Relaxed structures: Cmc21 WP2(010) on I41md NbP(101)

4 cells of WP2(010) on 3 of NbP(101), with [100] along [1-1-1]; the film is strained by −1.0% and −4.9% in the plane and +1.4% along its normal. The learned potential PET-MAD placed the film on the substrate, for up to three pairs of terminations. DFT then relaxed up to 6 Å on each side of the interface, with the rest of the substrate held and the rest of the film rigid, and the same atoms of each slab alone.

The interface (24 Nb, 72 P and 24 W atoms), relaxed in r2SCAN+rVV10:
120
Lattice="1.6671 5.9381 0 -10.0029 0 0 0 0 43.2" pbc="T T F"
P -8.348 1.768 6.906
P -5.013 1.768 6.906
P -1.679 1.768 6.906
Nb -6.665 5.631 8.111
Nb -3.331 5.631 8.111
Nb 0.003 5.631 8.111
Nb -6.669 2.3 8.755
Nb -3.334 2.3 8.755
Nb 0 2.3 8.755
P -8.334 4.17 9.258
P -5 4.17 9.258
P -1.666 4.17 9.258
P -8.337 0.981 10.143
P -5.003 0.981 10.143
P -1.668 0.981 10.143
Nb -6.667 4.6 11.172
Nb -3.333 4.6 11.172
Nb 0.001 4.6 11.172
Nb -6.667 1.411 11.985
Nb -3.333 1.411 11.985
Nb 0.002 1.411 11.985
P -8.336 3.233 12.509
P -5.002 3.233 12.509
P -1.667 3.233 12.509
P -8.336 0.03 13.309
P -5.002 0.03 13.309
P -1.667 0.03 13.309
Nb -6.667 3.667 14.37
Nb -3.344 3.677 14.388
Nb 0.008 3.672 14.372
Nb -6.661 0.442 15.179
Nb -3.344 0.469 15.184
Nb 0.002 0.476 15.168
P -8.313 2.283 15.678
P -5.018 2.276 15.696
P -1.677 2.317 15.68
P -6.687 5.003 16.518
P -0.015 5.056 16.514
P -3.316 5.041 16.572
Nb -3.417 2.739 17.517
Nb 0.061 2.764 17.48
Nb -6.64 2.695 17.585
Nb -8.363 5.485 18.33
Nb -5.047 5.311 18.378
P -1.707 1.368 18.515
Nb -1.665 5.375 18.459
P -8.306 1.296 18.733
P -4.992 1.254 18.998
P 0.147 4.094 19.691
P -6.182 3.382 20.099
P -7.166 0.513 20.519
P -1.591 1.764 20.576
W -5.352 1.474 21.62
W -4.469 4.474 21.587
P -2.176 5.393 21.609
P -7.646 3.803 21.717
W 0.763 5.708 21.676
P -3.177 2.429 21.789
W 0.084 2.944 21.795
P -8.763 0.815 21.86
P -6.271 0.121 23.431
P -5.422 3.127 23.407
P -0.923 1.549 23.515
P -0.051 4.539 23.563
W -3.111 0.676 23.674
W -7.656 2.156 23.668
W -2.244 3.654 23.671
W -6.846 5.115 23.678
P -4.044 2.575 24.942
P -9.442 1.076 24.97
P -8.588 4.032 24.989
P -3.212 5.531 24.952
P -2.18 0.334 26.001
P -6.765 1.819 26.001
P -1.347 3.304 26.001
P -5.931 4.788 26.001
W -0.393 1.431 27.255
W -4.977 2.915 27.255
W 0.441 4.4 27.255
W -4.144 5.884 27.255
P -3.611 0.88 27.491
P -8.195 2.365 27.491
P -2.777 3.85 27.491
P -7.362 5.334 27.491
P -1.314 0.135 29.108
P -5.899 1.619 29.108
P -0.48 3.104 29.108
P -5.065 4.588 29.108
W -8.102 0.685 29.341
W -2.683 2.17 29.341
W -7.268 3.654 29.341
W -1.85 5.139 29.341
P -4.469 1.069 30.599
P -9.054 2.554 30.599
P -3.636 4.038 30.599
P -8.22 5.523 30.599
P -7.155 0.334 31.635
P -1.737 1.819 31.635
P -6.322 3.303 31.635
P -0.903 4.788 31.635
W -5.397 1.411 32.929
W 0.021 2.896 32.929
W -4.563 4.38 32.929
W 0.855 5.865 32.929
P -8.611 0.855 33.089
P -3.193 2.339 33.089
P -7.777 3.824 33.089
P -2.359 5.308 33.089
P -6.29 0.126 34.903
W -3.119 0.682 34.867
P -0.872 1.611 34.903
W -7.704 2.166 34.867
P -5.456 3.095 34.903
W -2.285 3.651 34.867
P -0.038 4.58 34.903
W -6.87 5.136 34.867
P -9.324 1.042 36.35
P -3.905 2.526 36.35
P -8.49 4.011 36.35
P -3.072 5.496 36.35

The strained slab of Cmc21 WP2(010) alone (48 P and 24 W atoms), relaxed in r2SCAN+rVV10:
72
Lattice="1.6671 5.9381 0 -10.0029 0 0 0 0 30.24" pbc="T T F"
P -7.093 0.331 7.058
P -1.675 1.815 7.058
P -6.26 3.3 7.058
P -0.842 4.784 7.058
W -5.433 1.45 8.504
W -0.015 2.935 8.504
W -4.599 4.419 8.504
W 0.819 5.904 8.504
P -8.585 0.872 8.591
P -3.167 2.357 8.591
P -7.752 3.841 8.591
P -2.334 5.326 8.591
P -6.302 0.125 10.305
P -0.884 1.609 10.305
P -5.469 3.094 10.305
P -0.051 4.579 10.305
W -3.097 0.691 10.499
W -7.681 2.176 10.499
W -2.263 3.66 10.499
W -6.848 5.145 10.499
P -9.463 1.096 11.786
P -4.045 2.58 11.786
P -8.63 4.065 11.786
P -3.211 5.55 11.786
P -2.194 0.351 12.824
P -6.778 1.836 12.824
P -1.36 3.32 12.824
P -5.945 4.805 12.824
W -0.406 1.447 14.079
W -4.991 2.932 14.079
W 0.427 4.416 14.079
W -4.157 5.901 14.079
P -3.624 0.897 14.315
P -8.209 2.382 14.315
P -2.79 3.866 14.315
P -7.375 5.351 14.315
P -1.327 0.152 15.931
P -5.912 1.636 15.931
P -0.494 3.121 15.931
P -5.079 4.605 15.931
W -8.115 0.702 16.165
W -2.697 2.187 16.165
W -7.282 3.671 16.165
W -1.863 5.156 16.165
P -4.483 1.086 17.422
P -9.067 2.571 17.422
P -3.649 4.055 17.422
P -8.234 5.54 17.422
P -7.169 0.351 18.458
P -1.75 1.835 18.458
P -6.335 3.32 18.458
P -0.917 4.804 18.458
W -5.41 1.428 19.752
W 0.008 2.913 19.752
W -4.577 4.397 19.752
W 0.842 5.882 19.752
P -8.624 0.871 19.913
P -3.206 2.356 19.913
P -7.791 3.841 19.913
P -2.373 5.325 19.913
P -6.303 0.143 21.727
W -3.132 0.699 21.69
P -0.885 1.627 21.727
W -7.717 2.183 21.69
P -5.47 3.112 21.727
W -2.299 3.668 21.69
P -0.051 4.596 21.727
W -6.883 5.152 21.69
P -9.337 1.059 23.174
P -3.919 2.543 23.174
P -8.504 4.028 23.174
P -3.085 5.512 23.174

The interface (24 Nb, 72 P and 24 W atoms), relaxed in r2SCAN+rVV10:
120
Lattice="1.6671 5.9381 0 -10.0029 0 0 0 0 43.2" pbc="T T F"
Nb -6.669 5.784 7.226
Nb -3.335 5.784 7.226
Nb 0 5.784 7.226
Nb -6.666 2.273 7.915
Nb -3.331 2.273 7.915
Nb 0.003 2.273 7.915
P -8.335 4.182 8.182
P -5 4.182 8.182
P -1.666 4.182 8.182
P -8.335 1.038 9.273
P -5.001 1.038 9.273
P -1.666 1.038 9.273
Nb -6.667 4.625 10.176
Nb -3.333 4.625 10.176
Nb 0.001 4.625 10.176
Nb -6.667 1.448 11.074
Nb -3.333 1.448 11.074
Nb 0.002 1.448 11.074
P -8.336 3.295 11.55
P -5.002 3.295 11.55
P -1.668 3.295 11.55
P -8.336 0.03 12.361
P -5.002 0.03 12.361
P -1.667 0.03 12.361
Nb -6.669 3.67 13.426
Nb -3.334 3.67 13.426
Nb 0 3.67 13.426
Nb -6.658 0.45 14.246
Nb -3.355 0.448 14.241
Nb 0.003 0.441 14.231
P -8.304 2.278 14.716
P -5.024 2.287 14.74
P -1.683 2.27 14.69
P -6.649 5.048 15.578
P -3.344 5.025 15.615
P -0.013 5.022 15.564
Nb -3.349 2.716 16.546
Nb 0.029 2.654 16.485
Nb -6.674 2.769 16.661
Nb -8.309 5.526 17.433
Nb -1.669 5.366 17.496
Nb -5.016 5.466 17.568
P -1.722 1.366 17.804
P -4.992 1.379 17.907
P -8.251 1.385 18.059
P 0.091 3.995 18.429
P -2.379 3.153 18.849
P -6.718 4.088 18.825
P -3.962 4.923 19.939
P -0.105 0.197 19.987
P -4.745 1.73 20.035
P 0.625 3.265 20.296
W -3.066 2.945 21.241
W -8.444 1.371 21.326
P -1.646 0.841 21.396
W -7.555 4.34 21.357
W -2.204 5.884 21.363
P -6.243 2.281 21.478
P -5.352 5.288 21.52
P -0.895 3.872 21.585
P -3.931 1.584 23.145
P -9.348 0.089 23.152
P -8.527 3.043 23.164
P -3.123 4.549 23.158
W -6.148 0.65 23.388
W -0.745 2.134 23.363
W -5.314 3.608 23.362
W 0.108 5.125 23.395
P -2.523 1.066 24.65
P -7.103 2.544 24.658
P -1.686 4.029 24.651
P -6.267 5.508 24.656
P -5.24 0.31 25.692
P 0.178 1.795 25.692
P -4.407 3.28 25.692
P 1.012 4.764 25.692
W -3.453 1.407 26.947
W -8.037 2.891 26.947
W -2.619 4.376 26.947
W -7.204 5.86 26.947
P -6.67 0.857 27.183
P -1.252 2.341 27.183
P -5.837 3.826 27.183
P -0.419 5.31 27.183
P -4.374 0.111 28.799
P -8.959 1.595 28.799
P -3.54 3.08 28.799
P -8.125 4.564 28.799
W -1.159 0.661 29.033
W -5.743 2.146 29.033
W -0.325 3.63 29.033
W -4.91 5.115 29.033
P -7.529 1.045 30.291
P -2.111 2.53 30.291
P -6.696 4.014 30.291
P -1.277 5.499 30.291
P -0.212 0.31 31.326
P -4.797 1.795 31.326
P 0.621 3.279 31.326
P -3.963 4.764 31.326
W -8.457 1.387 32.62
W -3.038 2.872 32.62
W -7.623 4.356 32.62
W -2.205 5.841 32.62
P -1.668 0.831 32.781
P -6.253 2.315 32.781
P -0.834 3.8 32.781
P -5.419 5.284 32.781
P -9.35 0.102 34.595
W -6.179 0.658 34.559
P -3.931 1.587 34.595
W -0.761 2.143 34.559
P -8.516 3.071 34.595
W -5.345 3.627 34.559
P -3.098 4.556 34.595
W 0.073 5.112 34.559
P -2.381 1.018 36.042
P -6.965 2.502 36.042
P -1.547 3.987 36.042
P -6.132 5.472 36.042
